Relaxed structures from a DFT study of these cases:
- P in place of one Ru atom in the top plane of the Ru(0001) surface
- P in place of one Ru atom 2.1 Å below the Ru(0001) surface
- P in place of one Ru atom 4.2 Å below the Ru(0001) surface

They can include metastable forms, forms that only their symmetry keeps from distorting, and reference structures, such as a clean host or a free molecule. Many lattices were held, and may come from another functional. Learned potentials proposed many of the starting structures, and made any amorphous part.

A slab (1 P and 53 Ru atoms), relaxed in rev-vdW-DF2 with the first 18 atoms held:
54
Lattice="8.127 0 0 -4.0635 7.0382 0 0 0 24.2" pbc="T T F"
Ru 0 1.564 5.5
Ru 2.709 1.564 5.5
Ru 5.418 1.564 5.5
Ru -1.355 3.91 5.5
Ru 1.354 3.91 5.5
Ru 4.064 3.91 5.5
Ru -2.709 6.256 5.5
Ru 0 6.256 5.5
Ru 2.709 6.256 5.5
Ru 1.355 0.782 7.637
Ru 4.064 0.782 7.637
Ru 6.772 0.782 7.637
Ru 0 3.128 7.637
Ru 2.709 3.128 7.637
Ru 5.418 3.128 7.637
Ru -1.355 5.474 7.637
Ru 1.355 5.474 7.637
Ru 4.064 5.474 7.637
Ru -0.001 1.564 9.76
Ru 2.709 1.564 9.76
Ru 5.418 1.564 9.754
Ru -1.355 3.91 9.755
Ru 1.354 3.909 9.758
Ru 4.063 3.91 9.755
Ru -2.71 6.256 9.759
Ru -0.002 6.257 9.758
Ru 2.71 6.257 9.758
Ru 1.353 0.783 11.922
Ru 4.059 0.778 11.915
Ru 6.775 0.779 11.915
Ru 0.004 3.128 11.914
Ru 2.703 3.127 11.914
Ru 5.417 3.128 11.927
Ru -1.354 5.48 11.914
Ru 1.354 5.475 11.939
Ru 4.061 5.48 11.914
Ru 5.416 1.56 14.033
Ru -1.352 3.913 14.032
Ru 4.058 3.913 14.032
Ru 0.005 1.56 14.067
Ru 2.701 1.56 14.067
Ru 1.353 3.903 14.069
Ru -2.71 6.265 14.067
Ru -0.007 6.26 14.069
Ru 2.714 6.26 14.069
P 5.418 3.13 15.979
Ru 4.034 0.731 16.131
Ru 6.797 0.732 16.131
Ru 1.352 0.782 16.15
Ru 0.056 3.131 16.131
Ru 2.65 3.13 16.131
Ru -1.326 5.523 16.131
Ru 1.353 5.474 16.115
Ru 4.032 5.523 16.131

A slab (1 P and 53 Ru atoms), relaxed in rev-vdW-DF2 with the first 18 atoms held:
54
Lattice="8.127 0 0 -4.0635 7.0382 0 0 0 24.2" pbc="T T F"
Ru 0 1.564 5.5
Ru 2.709 1.564 5.5
Ru 5.418 1.564 5.5
Ru -1.355 3.91 5.5
Ru 1.354 3.91 5.5
Ru 4.064 3.91 5.5
Ru -2.709 6.256 5.5
Ru 0 6.256 5.5
Ru 2.709 6.256 5.5
Ru 1.355 0.782 7.637
Ru 4.064 0.782 7.637
Ru 6.772 0.782 7.637
Ru 0 3.128 7.637
Ru 2.709 3.128 7.637
Ru 5.418 3.128 7.637
Ru -1.355 5.474 7.637
Ru 1.355 5.474 7.637
Ru 4.064 5.474 7.637
Ru -2.709 6.256 9.74
Ru -0.005 1.563 9.752
Ru 2.714 1.563 9.752
Ru 5.418 1.564 9.789
Ru -1.358 3.906 9.752
Ru 1.354 3.91 9.754
Ru 4.067 3.905 9.752
Ru 0.002 6.261 9.752
Ru 2.707 6.261 9.752
Ru 1.354 0.774 11.901
Ru 0.004 3.13 11.896
Ru 2.704 3.131 11.896
Ru -1.362 5.477 11.902
Ru 1.354 5.468 11.896
Ru 4.07 5.478 11.902
Ru 4.072 0.787 11.953
Ru 6.763 0.787 11.953
Ru 5.418 3.118 11.952
Ru 0.049 1.579 14.039
Ru 2.659 1.579 14.039
P 5.418 1.564 14.037
Ru -1.318 3.945 14.038
Ru 4.025 3.945 14.038
Ru -0.013 6.205 14.039
Ru 2.72 6.205 14.039
Ru -2.71 6.256 14.049
Ru 1.354 3.91 14.054
Ru 4.08 0.791 16.021
Ru 6.755 0.791 16.021
Ru 5.417 3.108 16.021
Ru 1.354 0.801 16.11
Ru 0.013 3.135 16.109
Ru 2.695 3.135 16.108
Ru -1.338 5.463 16.11
Ru 1.354 5.457 16.109
Ru 4.046 5.463 16.11

A slab (1 P and 53 Ru atoms), relaxed in rev-vdW-DF2 with the first 18 atoms held:
54
Lattice="8.127 0 0 -4.0635 7.0382 0 0 0 24.2" pbc="T T F"
Ru 0 1.564 5.5
Ru 2.709 1.564 5.5
Ru 5.418 1.564 5.5
Ru -1.355 3.91 5.5
Ru 1.354 3.91 5.5
Ru 4.064 3.91 5.5
Ru -2.709 6.256 5.5
Ru 0 6.256 5.5
Ru 2.709 6.256 5.5
Ru 1.355 0.782 7.637
Ru 4.064 0.782 7.637
Ru 6.772 0.782 7.637
Ru 0 3.128 7.637
Ru 2.709 3.128 7.637
Ru 5.418 3.128 7.637
Ru -1.355 5.474 7.637
Ru 1.355 5.474 7.637
Ru 4.064 5.474 7.637
Ru 0.001 1.564 9.741
Ru 5.417 1.565 9.741
Ru 2.709 6.256 9.741
Ru 2.709 1.576 9.764
Ru -1.355 3.913 9.754
Ru 1.365 3.904 9.763
Ru 4.053 3.904 9.764
Ru -2.707 6.255 9.754
Ru -0.003 6.255 9.754
Ru 1.322 0.756 11.918
Ru 4.095 0.756 11.918
Ru 6.773 0.782 11.907
Ru -0.038 3.113 11.917
P 2.709 3.128 11.904
Ru 5.456 3.113 11.917
Ru -1.354 5.474 11.922
Ru 1.348 5.515 11.917
Ru 4.07 5.515 11.918
Ru 2.71 1.586 14.034
Ru 1.375 3.898 14.033
Ru 4.044 3.898 14.034
Ru -0.011 1.557 14.061
Ru 5.43 1.557 14.061
Ru -1.354 3.916 14.06
Ru -2.703 6.253 14.06
Ru -0.005 6.253 14.06
Ru 2.709 6.269 14.061
Ru 1.363 0.782 16.105
Ru 4.057 0.782 16.105
Ru 6.773 0.781 16.12
Ru 0.005 3.134 16.105
Ru 2.71 3.127 16.096
Ru 5.415 3.134 16.105
Ru -1.354 5.474 16.107
Ru 1.352 5.466 16.105
Ru 4.068 5.466 16.105
